Relaxed crystal structures

Fe3Ge2Sb (P6/mmm), relaxed in r2SCAN:
{"group": "P6/mmm", "cell": {"a": 5.202, "c": 8.002}, "sites": [["Fe", "6i", 0.5, 0, 0.2482], ["Ge", "2c", "1/3", "2/3", 0], ["Ge", "2d", "1/3", "2/3", 0.5], ["Sb", "2e", 0, 0, 0.3122]]}

Fe3Ge2B (P6/mmm), relaxed in r2SCAN:
{"group": "P6/mmm", "cell": {"a": 5.133, "c": 6.728}, "sites": [["Fe", "6i", 0.5, 0, 0.2067], ["B", "2c", "1/3", "2/3", 0], ["Ge", "2d", "1/3", "2/3", 0.5], ["Ge", "2e", 0, 0, 0.3066]]}

YFe6Ge6 (P6/mmm), relaxed in r2SCAN:
{"group": "P6/mmm", "cell": {"a": 5.127, "c": 8.162}, "sites": [["Y", "1a", 0, 0, 0], ["Fe", "6i", 0.5, 0, 0.2506], ["Ge", "2c", "1/3", "2/3", 0], ["Ge", "2d", "1/3", "2/3", 0.5], ["Ge", "2e", 0, 0, 0.3464]]}

Fe3Ge2As (P6/mmm), relaxed in r2SCAN:
{"group": "P6/mmm", "cell": {"a": 5.027, "c": 8.082}, "sites": [["Fe", "6i", 0.5, 0, 0.2505], ["Ge", "2c", "1/3", "2/3", 0], ["Ge", "2d", "1/3", "2/3", 0.5], ["As", "2e", 0, 0, 0.3107]]}

YFe2Ge3 (Cmmm), relaxed in r2SCAN:
{"group": "Cmmm", "cell": {"a": 5.522, "b": 8.958, "c": 3.998}, "sites": [["Y", "2a", 0, 0, 0], ["Fe", "4i", 0, 0.35, 0], ["Ge", "2c", 0.5, 0, 0.5], ["Ge", "4f", 0.25, 0.25, 0.5]]}

LiFe6Sn2Ge4 (P6/mmm), relaxed in r2SCAN:
{"group": "P6/mmm", "cell": {"a": 5.194, "c": 8.257}, "sites": [["Li", "1a", 0, 0, 0], ["Fe", "6i", 0.5, 0, 0.2431], ["Ge", "2c", "1/3", "2/3", 0], ["Ge", "2d", "1/3", "2/3", 0.5], ["Sn", "2e", 0, 0, 0.33]]}

TiFe6Ga2Ge4 (P6/mmm), relaxed in r2SCAN:
{"group": "P6/mmm", "cell": {"a": 5.015, "c": 8.168}, "sites": [["Ti", "1a", 0, 0, 0], ["Fe", "6i", 0.5, 0, 0.2514], ["Ga", "2c", "1/3", "2/3", 0], ["Ge", "2d", "1/3", "2/3", 0.5], ["Ge", "2e", 0, 0, 0.3321]]}

Fe3Ge2Sb (P6/mmm), relaxed in PBE:
{"group": "P6/mmm", "cell": {"a": 5.182, "c": 7.902}, "sites": [["Fe", "6i", 0.5, 0, 0.2485], ["Ge", "2c", "1/3", "2/3", 0], ["Ge", "2d", "1/3", "2/3", 0.5], ["Sb", "2e", 0, 0, 0.3107]]}

LiFe6Ge6 (P6/mmm), relaxed in PBE:
{"group": "P6/mmm", "cell": {"a": 5.009, "c": 8.039}, "sites": [["Li", "1a", 0, 0, 0], ["Fe", "6i", 0.5, 0, 0.2495], ["Ge", "2c", "1/3", "2/3", 0], ["Ge", "2d", "1/3", "2/3", 0.5], ["Ge", "2e", 0, 0, 0.3363]]}

Fe6ZnGe6 (P6/mmm), relaxed in r2SCAN:
{"group": "P6/mmm", "cell": {"a": 5.078, "c": 8.081}, "sites": [["Zn", "1a", 0, 0, 0], ["Fe", "6i", 0.5, 0, 0.2497], ["Ge", "2c", "1/3", "2/3", 0], ["Ge", "2d", "1/3", "2/3", 0.5], ["Ge", "2e", 0, 0, 0.3266]]}

Fe6CdGe6 (P6/mmm), relaxed in r2SCAN:
{"group": "P6/mmm", "cell": {"a": 5.108, "c": 8.143}, "sites": [["Cd", "1a", 0, 0, 0], ["Fe", "6i", 0.5, 0, 0.2505], ["Ge", "2c", "1/3", "2/3", 0], ["Ge", "2d", "1/3", "2/3", 0.5], ["Ge", "2e", 0, 0, 0.3401]]}
